Relaxed structures: Cr3Ca on amorphous ZrO2

The learned potential PET-MAD made the oxide and the electrode by melting and quenching. DFT then relaxed the atoms toward forces of 0.1 eV/Å.

A periodic stack of oxide and electrode (Ca15Cr46O84Zr42), relaxed in r2SCAN:
187
Lattice="10.5 0 0 0 10.5 0 0 0 24.8229" pbc="T T T"
Zr 4.03 3.365 0.012
Zr 8.326 2.119 0.271
O 0.244 5.437 0.265
Zr 7.21 8.768 0.406
Zr 4.268 10.418 0.378
O 7.85 4.174 0.788
O 7.629 0.255 1.046
Zr 10 7.027 1.045
O 6.038 7.211 1.02
O 2.467 0.713 1.125
O 10.319 2.842 1.127
O 5.079 4.678 1.123
O 5.022 1.733 1.244
O 3.298 8.751 1.273
O 2.733 3.507 1.63
O 0.251 0.305 1.746
O 5.574 9.654 1.931
O 8.615 8.585 2.005
O 8.069 2.089 2.459
Zr 1.419 2.217 2.479
O 0.815 7.773 2.454
Zr 4.678 7.674 2.641
Zr 1.905 9.461 2.583
Zr 8.968 4.026 2.721
Zr 8.981 10.425 2.685
Zr 6.112 1.021 2.805
O 9.299 6.056 2.774
Zr 4.217 4.437 3.007
O 3.197 6.117 3.391
O 5.692 5.953 3.483
O 0.092 3.184 3.745
O 1.972 0.73 3.859
O 5.404 2.883 3.892
O 3.179 8.629 4.044
O 10.375 9.575 4.037
O 7.604 0.166 4.207
O 2.746 3.302 4.192
Zr 10.121 7.413 4.191
O 4.79 0.399 4.252
O 7.979 4.234 4.382
O 0.637 5.83 4.843
Zr 3.631 1.743 5.24
Zr 6.508 6.785 5.167
Zr 2.51 6.807 5.285
O 8.406 7.684 5.325
Zr 6.645 3.364 5.579
Zr 1.012 3.923 5.617
Zr 4.69 9.128 5.57
Zr 1.067 10.323 5.61
O 4.462 7.03 6.013
O 1.109 8.233 6.003
Zr 7.689 9.643 5.989
O 1.426 1.906 6.236
O 3.107 10.497 6.362
O 6.492 5.121 6.529
O 4.78 2.709 6.598
O 2.441 5.074 6.613
O 9.766 10.309 6.551
O 6.004 10.338 6.702
O 7.742 2.503 6.927
O 10.334 4.035 7.191
Ca 4.493 5.149 7.597
Ca 9.802 1.8 7.756
Ca 8.288 4.743 8.048
Ca 10.308 8.575 8.011
Ca 6.186 1.48 8.262
Ca 2.845 0.747 8.572
Ca 1.293 4.83 8.884
Cr 5.923 6.095 10.089
Cr 5.787 8.918 10.087
Cr 8.147 10.025 10.07
Cr 3.601 7.441 10.363
Cr 7.438 7.674 10.407
Cr 10.351 0.345 10.493
Cr 8.257 1.805 10.812
Cr 6.444 3.395 10.8
Cr 10.325 2.895 10.873
Cr 1.978 9.563 10.876
Cr 4.509 4.702 11.039
Cr 8.63 4.689 10.991
Ca 10.489 7.329 11.084
Cr 6.229 0.935 11.224
Cr 1.786 1.237 11.258
Cr 4.076 2.137 11.481
Cr 4.085 10.088 11.48
Cr 2.241 3.649 11.562
Cr 4.901 7.401 11.931
Cr 2.655 5.917 11.961
Cr 6.772 5.572 12.113
Cr 8.785 9.895 12.129
Cr 6.518 9.321 12.23
Cr 0.404 4.41 12.567
Cr 8.318 3.545 12.682
Cr 2.564 8.272 12.742
Cr 9.928 1.68 12.798
Cr 7.964 7.449 12.824
Cr 0.726 9.967 12.92
Cr 5.986 3.167 13.041
Cr 7.536 1.186 13.34
Cr 1.566 2.241 13.414
Cr 4.58 5.224 13.373
Cr 9.278 5.765 13.406
Cr 2.998 0.248 13.503
Cr 5.293 0.798 13.572
Cr 3.791 2.819 13.623
Cr 9.9 8.43 13.819
Cr 1.049 6.609 13.874
Cr 4.549 9.161 13.979
Cr 2.231 4.792 14.084
Cr 7.131 5.291 14.225
Cr 3.547 6.961 14.235
Cr 6.108 7.346 14.198
Cr 7.213 9.542 14.332
Cr 9.31 0.089 14.705
Cr 0.587 0.742 14.967
Ca 9.745 3.493 15.335
Ca 1.88 8.546 16.208
Ca 8.714 7.337 16.267
Ca 4.992 4.974 16.352
Ca 6.539 1.603 16.46
Ca 2.721 2.001 16.482
Ca 5.671 8.659 17.012
O 6.399 3.631 17.474
O 1.614 6.749 17.737
O 9.392 6.225 18.163
O 7.686 8.373 18.209
O 5.989 0.026 18.297
O 1.63 3.154 18.326
Zr 0.504 5.049 18.33
O 8.151 1.711 18.392
O 4.017 1.938 18.442
Zr 10.399 1.909 18.4
O 4.087 5.301 18.418
O 3.869 8.699 18.392
O 9.86 10.288 18.358
Zr 7.382 3.473 19.11
Zr 3.034 6.967 19.069
Zr 7.932 10.229 19.061
Zr 4.2 0.089 19.364
Zr 3.459 3.624 19.378
O 9.658 3.818 19.56
Zr 8.45 7.122 19.677
O 1.881 5.264 19.928
Zr 0.551 9.966 19.991
O 7.573 5.279 20.109
O 1.734 8.224 20.186
O 5.48 3.891 20.442
O 9.283 8.838 20.478
O 6.61 7.544 20.626
O 2.425 0.162 20.72
O 10.003 1.157 20.693
O 7.232 10.462 21.019
O 4.745 1.335 21.064
O 7.725 2.628 21.131
O 3.863 6.461 21.198
O 4.467 9.184 21.202
O 2.896 3.287 21.33
Zr 5.934 5.799 21.447
O 9.416 6.462 21.492
Zr 9.065 4.357 21.611
Zr 2.297 5.31 22.016
Zr 2.631 8.642 21.96
Zr 5.858 2.614 22.142
Zr 6.244 8.935 22.115
Zr 8.69 0.933 22.209
Zr 2.888 1.443 22.191
O 0.479 4.502 22.242
O 0.597 9.634 22.268
O 7.418 4.946 22.685
O 1.535 7.096 22.683
Zr 9.871 8.052 22.667
O 5.941 7.047 23.094
O 8.167 9.173 23.114
O 9.296 3.053 23.298
O 5.204 4.274 23.326
O 7.112 1.683 23.48
O 2.84 10.031 23.524
O 4.363 1.752 23.59
O 1.489 1.867 23.614
O 2.554 4.383 23.837
O 5.673 9.572 23.998
O 9.574 0.717 24.081
Zr 0.576 3.716 24.173
Zr 0.91 0.004 24.487
Zr 6.639 5.584 24.629
O 8.323 6.991 24.605
O 0.119 8.557 24.592

A periodic stack of oxide and electrode (Ca15Cr46O84Zr42), relaxed in r2SCAN:
187
Lattice="10.5 0 0 0 10.5 0 0 0 24.8984" pbc="T T T"
Zr 2.423 5.754 0.004
O 0.806 1.224 0.431
O 6.182 1.955 0.579
O 4.431 6.795 0.644
Zr 2.352 2.585 0.693
O 6.75 4.697 0.825
O 8.485 0.792 0.968
O 8.156 6.974 1.129
O 6.656 9.112 1.157
O 2.215 7.55 1.264
Zr 5.274 3.61 1.621
Zr 8.956 5.183 1.743
O 9.541 9.185 1.691
O 2.623 4.447 1.762
Zr 5.645 0.333 1.885
O 3.862 1.716 1.97
O 8.927 3.067 1.964
Zr 10.182 0.78 2.159
O 0.276 5.816 2.329
O 4.057 9.37 2.305
Zr 0.56 7.969 2.571
O 1.286 2.239 2.662
Zr 3.957 7.408 2.846
O 1.219 10.02 2.789
O 5.972 7.008 2.869
Zr 7.597 8.22 2.897
O 6.329 2.281 2.995
O 5.051 4.522 3.436
O 7.883 5.149 3.469
O 6.813 10.066 3.454
Zr 2.696 0.827 3.565
Zr 1.526 4.098 3.653
O 2.058 7.638 3.917
O 9.456 7.829 3.915
O 9.443 1.141 4.033
Zr 8.285 2.973 3.97
O 10.188 3.803 4.413
O 3.062 2.826 4.459
Zr 5.197 2.769 4.703
Zr 6.27 5.702 4.712
O 4.449 0.57 4.786
O 4.271 6.785 4.84
O 7.062 7.949 5.012
O 1.634 0.607 5.374
O 6.921 1.757 5.541
O 1.905 5.016 5.468
Zr 6.701 10.208 5.489
Zr 2.432 7.023 5.83
Zr 10.17 0.818 6.027
Zr 8.898 7.651 5.997
O 5.285 4.198 6.135
O 8.665 9.874 6.086
O 8.1 5.79 6.409
O 0.336 7.141 6.442
Ca 10.332 4.713 6.542
Zr 3.404 0.018 6.569
O 9.431 2.433 6.85
Ca 3.214 3.811 7.002
O 2.737 8.619 6.994
O 5.429 9.93 6.983
Ca 7.272 3.524 7.095
O 3.511 1.639 7.649
Ca 0.907 8.383 8.519
Ca 6.306 9.858 9.054
Ca 7.888 6.377 9.184
Ca 9.366 1.859 9.406
Ca 2.258 1.251 9.481
Ca 1.198 4.812 10.428
Ca 4.159 6.845 10.403
Ca 5.465 3.156 10.522
Cr 9.091 9.021 10.782
Cr 8.318 4.341 11.373
Cr 7.791 10.472 11.654
Cr 6.92 8.002 11.772
Cr 5.269 9.435 11.815
Cr 0.398 7.376 11.919
Cr 0.87 9.722 11.862
Cr 3.4 0.201 11.963
Cr 8.781 6.552 12.049
Cr 9.958 0.75 12.204
Cr 1.296 2.136 12.313
Cr 6.565 5.645 12.386
Cr 8.569 2.575 12.51
Cr 2.812 8.538 12.489
Cr 5.907 1.004 12.581
Cr 10.316 4.607 12.89
Cr 4.447 4.929 13.032
Cr 9.073 8.872 13.018
Cr 4.032 2.175 13.148
Cr 6.467 3.245 13.246
Cr 1.972 6.455 13.453
Cr 4.823 7.389 13.453
Cr 1.821 0.33 13.648
Cr 2.383 3.95 13.577
Cr 6.731 9.388 13.842
Cr 0.038 2.502 14.041
Cr 8.506 4.816 14.028
Cr 4.281 10.062 14.032
Cr 8.182 0.871 14.147
Cr 0.946 8.417 14.099
Cr 9.826 6.789 14.279
Cr 7.261 7.113 14.251
Cr 10.304 10.451 14.595
Cr 5.992 5.167 14.885
Cr 3.449 8.196 14.941
Cr 2.282 2.311 14.96
Cr 0.748 5.111 14.978
Cr 5.77 1.269 15.071
Cr 7.372 2.953 15.144
Cr 4.59 3.28 15.237
Cr 3.536 5.611 15.157
Cr 8.844 8.74 15.243
Cr 5.779 9.242 15.813
Cr 5.364 7.04 16.139
Cr 7.827 10.422 16.11
Cr 2.317 4.21 16.326
Ca 1.202 7.539 16.782
Ca 3.26 0.429 17.021
Ca 9.979 2.172 16.973
Ca 8.27 5.72 17.066
Zr 6.495 1.718 17.723
O 8.005 3.314 17.843
Zr 4.645 4.719 17.799
O 8.291 0.568 17.907
O 5.549 6.596 17.979
O 2.645 4.63 18.18
Zr 5.775 8.587 18.631
O 5.047 2.875 18.731
O 7.877 8.25 18.946
O 0.54 10.268 18.885
O 5.536 0.216 18.961
O 1.476 7.206 18.958
O 0.238 3.197 19.094
O 9.53 5.593 19.245
Zr 1.117 5.218 19.313
Zr 9.094 9.946 19.418
O 2.905 0.407 19.461
Zr 8.733 3.601 19.702
O 4.012 8.312 19.909
Zr 2.011 8.943 19.933
Zr 1.122 1.526 20.148
O 7.281 5.165 20.144
Zr 4.504 1.55 20.213
O 9.432 1.395 20.357
O 2.763 2.743 20.395
O 6.947 2.494 20.529
Zr 8.332 6.925 20.485
O 9.993 8.354 20.635
O 4.559 5.214 20.73
O 6.312 7.662 21.021
O 7.749 10.078 21.081
O 1.245 4.917 21.355
O 1.213 10.282 21.484
Zr 6.215 4.272 21.644
Zr 4.161 6.947 21.571
O 2.179 7.718 21.607
O 8.877 3.778 21.78
O 5.055 0.42 21.94
Zr 8.069 1.456 21.944
O 4.621 2.934 22.021
O 0.934 2.375 22.069
O 9.402 6.49 22.227
Zr 2.679 3.642 22.285
Zr 6.276 9.263 22.32
Zr 0.406 8.031 22.567
Zr 10.224 4.741 22.931
O 3.299 5.598 23.102
O 6.205 5.659 23.086
O 6.865 2.793 23.184
O 4.641 8.204 23.216
Zr 0.882 0.708 23.328
O 9.392 1.74 23.506
O 9.909 9.54 23.521
O 7.151 0.235 23.559
O 2.822 1.696 23.656
Zr 5.045 1.671 23.691
O 7.352 8.094 23.668
O 1.944 9.349 23.919
O 0.775 6.522 23.95
O 1.475 3.989 24.166
O 9.175 4.426 24.65
O 4.173 3.448 24.784
Zr 6.394 6.609 24.8
Zr 8.343 9.48 24.84
O 4.631 0.005 24.869
Zr 8.137 2.59 24.889
Zr 3.531 8.847 24.885

A periodic stack of oxide and electrode (Ca15Cr46O84Zr42), relaxed in r2SCAN:
187
Lattice="10.5 0 0 0 10.5 0 0 0 25.2476" pbc="T T T"
Zr 3.503 7.567 0.211
O 0.752 2.983 0.486
Zr 8.683 8.897 0.459
O 8.412 2.549 0.674
O 10.018 0.066 0.822
Zr 9.519 4.452 0.804
O 4.492 9.33 0.759
Zr 6.455 5.976 0.916
O 2.3 0.96 0.994
Zr 6.321 2.561 1.065
O 1.956 8.361 1.401
O 0.521 5.572 1.477
O 6.982 7.952 1.504
O 2.941 3.948 1.555
O 4.477 6.5 1.566
O 5.127 1.06 1.661
O 7.639 10.371 1.855
O 5.593 4.231 2.01
O 9.563 7.993 2.135
O 8.135 5.253 2.207
Zr 9.119 1.284 2.354
Zr 5.779 9.661 2.39
Zr 1.543 2.744 2.504
Zr 2.2 10.097 2.504
O 10.042 3.211 2.715
Zr 0.825 7.078 2.668
Zr 3.827 5.107 2.955
O 0.57 0.857 3.069
O 7.306 2.389 3.099
Zr 7.966 7.253 3.328
O 2.751 6.758 3.591
O 3.833 9.511 3.595
O 2.851 1.468 3.682
Zr 6.865 4.358 3.759
O 2.04 4.17 3.943
O 6.215 8.287 3.922
O 1.238 9.073 4.156
O 5.959 0.352 4.416
O 0.043 6.333 4.408
O 8.988 0.794 4.458
O 4.918 4.278 4.526
O 7.683 5.893 4.817
O 8.595 8.417 4.988
Zr 3.964 0.723 5.119
Zr 0.476 0.435 5.228
Zr 7.37 1.591 5.21
Zr 3.187 7.993 5.168
Zr 0.658 4.427 5.409
O 0.388 2.458 5.787
O 7.465 3.525 5.765
Zr 6.708 8.982 5.768
O 4.103 6.431 6.049
Zr 10.248 7.717 6.06
O 2.286 0.327 6.297
O 4.607 9.28 6.266
O 4.408 2.213 6.436
Zr 4.215 4.396 6.442
O 1.724 7.758 6.513
O 9.78 5.574 6.736
O 10.252 9.754 6.689
O 7.211 0.243 6.791
O 2.132 4.432 6.767
Zr 7.659 5.464 6.792
O 6.96 7.389 6.971
O 5.815 4.858 7.598
Ca 1.918 2.315 7.735
Ca 5.011 7.148 8.107
Ca 4.977 0.364 8.209
Ca 1.727 9.296 8.246
Ca 8.772 10.196 8.624
Ca 0.211 5.575 8.833
Ca 6.695 3.419 9.296
Cr 1.281 0.84 10.507
Cr 0.029 8.102 10.555
Cr 3.244 2.257 10.688
Cr 2.702 4.64 10.704
Cr 5.714 9.13 10.678
Cr 5.919 5.991 10.8
Cr 5.553 1.189 10.915
Cr 0.738 3.172 10.887
Cr 3.74 7.818 10.911
Cr 3.559 10.365 11.239
Cr 8.373 6.216 11.291
Cr 8.202 8.329 11.274
Cr 9.298 1.755 11.444
Cr 8.79 4.006 11.463
Cr 10.083 10.041 11.5
Cr 7.565 0.058 11.626
Cr 4.955 3.644 11.579
Cr 0.193 5.293 11.68
Cr 1.776 9.099 11.901
Cr 2.006 6.609 12.023
Cr 6.159 7.708 12.246
Cr 6.652 2.249 12.342
Cr 4.311 5.946 12.261
Cr 1.515 1.32 12.573
Cr 2.503 3.981 12.705
Cr 6.671 5.006 12.654
Cr 10.181 7.596 12.694
Cr 4.038 1.937 12.935
Cr 5.541 10.223 12.931
Cr 0.136 3.292 13.215
Cr 3.835 8.215 13.227
Cr 9.414 1.084 13.551
Cr 8.338 9.402 13.585
Cr 8.236 3.215 13.733
Cr 9.226 5.242 13.734
Cr 3.267 10.328 13.674
Cr 7.832 7.012 13.833
Cr 0.547 9.884 13.847
Cr 4.839 4.132 14.054
Cr 0.956 5.613 14.118
Cr 1.722 8.011 14.256
Cr 3.023 5.958 14.364
Cr 6.12 8.724 14.39
Cr 5.262 6.514 14.581
Cr 6.88 4.785 14.838
Cr 9.845 7.684 14.771
Ca 6.266 1.361 15.339
Ca 2.257 2.574 15.354
Ca 3.778 9.17 16.509
Ca 9.793 10.435 16.477
Ca 9.271 3.759 16.662
Ca 7.214 7.625 16.984
Ca 1.428 6.746 17.201
Ca 4.867 4.632 17.554
O 0.422 4.814 18.102
O 4.713 10.466 18.22
O 3.24 2.901 18.323
O 2.514 8.505 18.398
O 0.241 0.102 18.495
O 7.827 6.179 18.554
O 3.148 5.775 18.69
O 5.831 8.004 18.96
O 8.737 3.425 19.127
O 10.475 7.388 19.086
Zr 1.956 4.208 19.228
Zr 3.662 1.186 19.299
Zr 9.463 5.608 19.395
Zr 0.915 9.052 19.64
O 6.043 4.427 19.706
Zr 3.869 7.506 19.717
Zr 6.241 10.023 19.715
O 7.781 0.871 19.778
Zr 9.816 1.416 19.818
Zr 6.473 6.372 20.19
O 5.336 1.514 20.272
O 0.79 2.763 20.276
Zr 7.14 2.847 20.362
O 2.362 0.195 20.493
O 4.618 9.2 20.917
O 1.729 5.013 21.043
O 10.12 10.113 20.998
O 2.153 8.001 21.154
O 7.166 8.89 21.289
O 9.342 5.314 21.351
O 8.976 2.491 21.622
O 4.719 6.557 21.551
Zr 0.151 3.833 22.084
Zr 3.042 9.72 22.179
O 6.642 3.348 22.303
O 7.088 6.367 22.382
Zr 8.793 9.505 22.44
Zr 2.505 6.278 22.569
Zr 5.781 8.273 22.853
O 3.681 4.611 22.989
Zr 5.676 4.99 23.095
O 0.601 5.783 23.149
Zr 9.181 6.522 23.226
O 4.808 10.133 23.239
O 1.373 2.815 23.346
O 3.363 8.034 23.409
O 9.446 0.852 23.649
Zr 8.022 2.37 23.634
O 2.315 0.246 23.782
O 9.284 4.008 23.874
O 9.823 8.421 24.028
O 7.317 8.998 23.997
O 5.428 6.789 24.408
O 6.408 1.444 24.571
Zr 0.719 1.142 24.676
Zr 2.579 3.874 24.735
O 2.57 5.936 24.745
O 4.13 2.666 24.82
O 6.515 4.264 24.846
Zr 4.305 0.683 24.927
O 8.471 6.302 25.142
